Relaxed surfaces of Zr12Ni13Si11 (Pm)

Miller indices refer to the conventional cell with roughly a = 6.5 Å, b = 11.4 Å, c = 7.2 Å, beta = 90.0°. A slab's termination, or an adsorbate's site, needn't be the most stable one. Unless it was free, the lattice is the bulk crystal's, which may come from another functional.

A (10-1) slab (39 Ni, 33 Si and 36 Zr atoms), relaxed in r2SCAN with the first 36 atoms held:
108
Lattice="9.654 0 0 0 11.418 0 0 0 27.9837" pbc="T T F"
Si 1.209 1.904 12.348
Si 1.231 5.709 12.337
Si 1.209 9.514 12.348
Zr 3.193 0 12.399
Zr 3.221 3.801 12.376
Zr 3.221 7.617 12.376
Zr 8.113 1.902 12.525
Zr 8.155 5.709 12.524
Zr 8.113 9.516 12.525
Ni 6.157 3.803 12.983
Ni 6.157 7.615 12.983
Ni 6.135 0 13.097
Si 4.877 1.902 13.421
Si 4.871 5.709 13.413
Si 4.877 9.516 13.421
Ni 0.611 0 13.558
Ni 0.643 3.819 13.579
Ni 0.643 7.599 13.579
Ni 2.565 1.94 14.317
Ni 2.526 5.709 14.337
Ni 2.565 9.478 14.317
Si 7.975 0 14.533
Si 7.989 3.79 14.52
Si 7.989 7.628 14.52
Ni 6.694 5.709 14.944
Ni 6.677 1.894 14.975
Ni 6.677 9.524 14.975
Zr 4.542 0 15.432
Zr 4.679 3.807 15.404
Zr 4.679 7.611 15.404
Zr 0.031 1.847 15.537
Zr 9.624 5.709 15.544
Zr 0.031 9.571 15.537
Ni 1.948 0 15.647
Si 1.959 3.811 15.568
Si 1.959 7.607 15.568
Zr 8.453 3.825 7.722
Si 6.493 5.709 7.686
Zr 8.453 7.593 7.722
Zr 8.414 0 7.85
Zr 3.655 1.913 7.793
Zr 3.657 5.709 7.797
Zr 3.655 9.505 7.793
Si 6.522 1.892 7.917
Si 6.522 9.526 7.917
Ni 1.798 0 8.377
Ni 5.522 0 8.442
Si 0.653 1.921 8.421
Ni 1.845 3.818 8.351
Si 0.616 5.709 8.422
Ni 1.845 7.6 8.351
Si 0.653 9.497 8.421
Ni 5.708 3.834 8.604
Ni 5.708 7.584 8.604
Ni 8.181 2.006 9.637
Ni 7.995 5.709 9.562
Ni 8.181 9.412 9.637
Si 3.605 0 9.727
Si 3.657 3.791 9.718
Si 3.657 7.627 9.718
Ni 2.384 1.905 10.187
Ni 2.394 5.709 10.167
Ni 2.384 9.513 10.187
Zr 0.34 0 10.611
Ni 7.331 0 10.606
Zr 0.396 3.82 10.587
Zr 0.396 7.598 10.587
Zr 5.399 1.845 10.66
Si 7.304 3.823 10.719
Zr 5.329 5.709 10.665
Si 7.304 7.595 10.719
Zr 5.399 9.573 10.66
Zr 7.482 0 17.192
Si 5.485 1.89 17.201
Si 5.485 9.528 17.201
Zr 7.477 3.805 17.266
Zr 2.773 5.709 17.342
Si 5.502 5.709 17.251
Zr 7.477 7.613 17.266
Zr 2.735 1.882 17.36
Zr 2.735 9.536 17.36
Ni 0.772 0 17.841
Ni 0.775 3.785 17.759
Ni 0.775 7.633 17.759
Si 9.156 1.885 18.226
Si 9.198 5.709 18.22
Si 9.156 9.533 18.226
Ni 4.77 3.786 18.347
Ni 4.77 7.632 18.347
Ni 4.852 0 18.414
Ni 6.983 1.826 19.216
Ni 6.983 9.592 19.216
Ni 7.154 5.709 19.379
Si 2.536 3.795 19.508
Si 2.536 7.623 19.508
Si 2.477 0 19.569
Ni 1.282 1.903 19.614
Ni 1.34 5.709 19.582
Ni 1.282 9.515 19.614
Zr 8.939 0 20.163
Zr 4.382 1.862 20.198
Si 6.329 3.766 20.184
Zr 9.153 3.803 20.151
Zr 4.395 5.709 20.177
Zr 9.153 7.615 20.151
Si 6.329 7.652 20.184
Zr 4.382 9.556 20.198
Ni 6.255 0 20.484

A (011) slab (26 Ni, 22 Si and 24 Zr atoms), relaxed in r2SCAN with the first 24 atoms held:
72
Lattice="6.4567 0 0 -0.0611 13.5155 0 0 0 25.9385" pbc="T T F"
Zr 3.022 12.246 11.47
Zr 0.077 5.55 11.568
Si 1.798 1.184 11.789
Ni 2.318 3.458 11.827
Si 1.413 7.943 11.798
Ni 0.877 10.209 11.881
Ni 4.155 1.348 12.064
Si 4.684 3.637 12.134
Ni 5.507 8.113 12.083
Si 4.96 10.394 12.105
Zr 3.299 6.032 12.329
Zr 6.313 12.78 12.314
Zr 3.092 9.094 13.609
Zr 0.112 2.314 13.677
Ni 2.389 0.196 13.785
Si 1.413 4.735 13.829
Si 1.737 11.486 13.825
Ni 0.866 7.003 13.862
Si 4.684 0.425 14.146
Ni 5.507 4.92 14.105
Ni 4.094 11.664 14.09
Si 4.967 7.193 14.162
Zr 3.271 2.799 14.339
Zr 6.314 9.588 14.378
Si 1.436 0.876 7.614
Si 1.812 7.594 7.616
Zr 3.214 5.282 7.692
Zr 0.038 12.027 7.799
Si 4.644 10.078 7.927
Ni 0.93 3.083 8.025
Si 5.055 3.347 7.951
Ni 2.363 9.78 7.976
Ni 4.031 7.854 8.132
Ni 5.692 1.144 8.15
Zr 3.227 12.418 8.234
Zr 6.418 5.684 8.26
Zr 3.156 1.979 9.441
Zr 0.118 8.799 9.427
Ni 1.441 11.158 9.721
Si 1.795 4.404 9.796
Ni 2.284 6.675 9.834
Ni 0.897 13.495 9.843
Si 5.015 0.052 10.024
Si 4.688 6.828 10.041
Ni 5.46 11.302 10.039
Ni 4.133 4.561 10.059
Zr 6.36 2.493 10.344
Zr 3.289 9.227 10.299
Zr 3.097 5.864 15.617
Zr 0.082 12.715 15.633
Ni 1.475 1.538 15.921
Ni 0.899 3.897 15.895
Si 1.736 8.299 15.903
Ni 2.264 10.558 15.891
Ni 5.418 1.67 16.089
Si 5.005 3.942 16.124
Ni 4.121 8.456 16.108
Si 4.611 10.741 16.146
Zr 6.343 6.38 16.505
Zr 3.186 13.134 16.455
Zr 3.097 2.631 17.558
Zr -0.022 9.411 17.686
Ni 2.399 7.214 17.795
Ni 0.726 0.405 17.892
Ni 4.096 5.251 17.903
Ni 5.453 11.999 17.927
Si 1.773 4.992 17.997
Si 1.316 11.731 18.021
Zr 6.423 2.994 18.193
Zr 3.195 9.804 18.244
Si 4.952 0.687 18.286
Si 4.599 7.472 18.31

A (111) slab (39 Ni, 33 Si and 36 Zr atoms), relaxed in r2SCAN with the first 42 atoms held:
108
Lattice="9.7354 0 0 4.3227 12.3844 0 0 0 28.9009" pbc="T T F"
Zr 10.275 5.044 11.922
Si 8.596 2.902 12.11
Ni 11.116 11.134 12.068
Ni 5.402 0.717 12.393
Ni 7.31 4.831 12.461
Si 2.539 6.811 12.626
Zr 8.11 10.969 12.557
Zr 5.281 6.746 12.781
Ni 1.191 2.53 12.967
Ni 3.111 4.578 13.022
Zr 8.77 0.38 13.195
Si 1.777 0.304 13.376
Zr 10.275 8.551 13.395
Ni 6.793 2.327 13.571
Si 8.61 6.401 13.602
Si 5.481 4.23 13.87
Ni 7.31 8.316 13.925
Zr 3.788 2.092 14.03
Si 12.267 10.319 14.107
Zr 5.295 10.284 14.331
Ni 10.959 6.043 14.456
Ni 3.111 8.093 14.498
Zr 8.796 3.875 14.691
Zr 10.231 12.113 14.747
Si 1.791 3.794 14.855
Ni 6.769 5.816 14.997
Si 8.596 9.917 15.056
Si 5.481 7.73 15.34
Ni 7.327 11.85 15.373
Zr 3.793 5.586 15.543
Si 7.944 1.441 15.58
Zr 0.972 1.305 15.762
Ni 10.926 9.565 15.922
Ni 12.731 11.602 15.963
Zr 8.796 7.393 16.168
Zr 5.952 3.187 16.344
Si 11.526 7.332 16.342
Si 4.273 1.044 16.531
Ni 6.793 9.276 16.49
Ni 5.402 11.244 16.815
Ni 2.987 2.974 16.883
Zr 3.788 9.112 16.979
Si 3.215 4.663 7.8
Zr 4.971 6.805 7.775
Ni 11.704 6.473 8.309
Si 6.96 8.595 8.273
Zr 9.731 8.539 8.448
Ni 5.446 4.355 8.655
Ni 7.479 6.391 8.737
Zr 3.469 2.248 8.859
Si 3.047 8.331 8.941
Si 6.171 2.147 8.978
Zr 4.923 10.293 9.093
Ni 11.123 4.104 9.222
Si 9.756 6 9.311
Zr 8.102 3.929 9.64
Ni 11.616 10.071 9.701
Si 6.944 12.173 9.658
Zr 9.727 12.146 9.942
Ni 7.552 9.983 10.032
Ni 5.474 7.87 10.081
Zr 3.382 5.764 10.334
Zr 0.544 1.53 10.426
Si 6.119 5.632 10.441
Si 12.851 11.791 10.514
Ni 11.044 7.608 10.604
Ni 7.357 1.356 10.941
Si 9.781 9.585 10.915
Zr 8.116 7.449 11.1
Si 2.531 3.27 11.166
Zr 5.287 3.172 11.371
Ni 5.525 11.424 11.466
Ni 3.037 1.067 11.571
Zr 3.381 9.229 11.734
Si 6.114 9.197 11.907
Si 7.956 4.935 17.107
Zr 10.704 4.903 17.211
Ni 6.547 0.672 17.349
Ni 8.542 2.702 17.471
Zr 8.774 10.923 17.569
Si 11.491 10.881 17.73
Zr 5.968 6.687 17.846
Ni 2.456 0.444 18.016
Si 4.278 4.555 18.017
Ni 3.038 6.537 18.31
Zr 9.147 0.247 18.427
Si 1.243 2.335 18.453
Si 7.978 8.464 18.522
Zr 10.732 8.457 18.718
Ni 8.737 6.29 18.866
Ni 6.426 4.119 18.97
Zr 4.335 2.045 19.124
Zr 5.993 10.284 19.088
Ni 2.437 4.084 19.25
Si 7.086 1.926 19.255
Si 4.307 8.199 19.604
Ni 12.801 10.149 19.554
Zr 9.124 3.824 19.815
Si 10.988 5.853 19.952
Si 7.929 12.028 19.993
Zr 10.632 11.711 20.107
Ni 6.536 7.784 20.192
Ni 8.558 9.843 20.206
Zr 4.326 5.649 20.472
Si 7.129 5.595 20.583
Ni 12.17 7.613 20.665
Ni 10.79 9.416 21.143
Zr 9.042 7.459 21.159
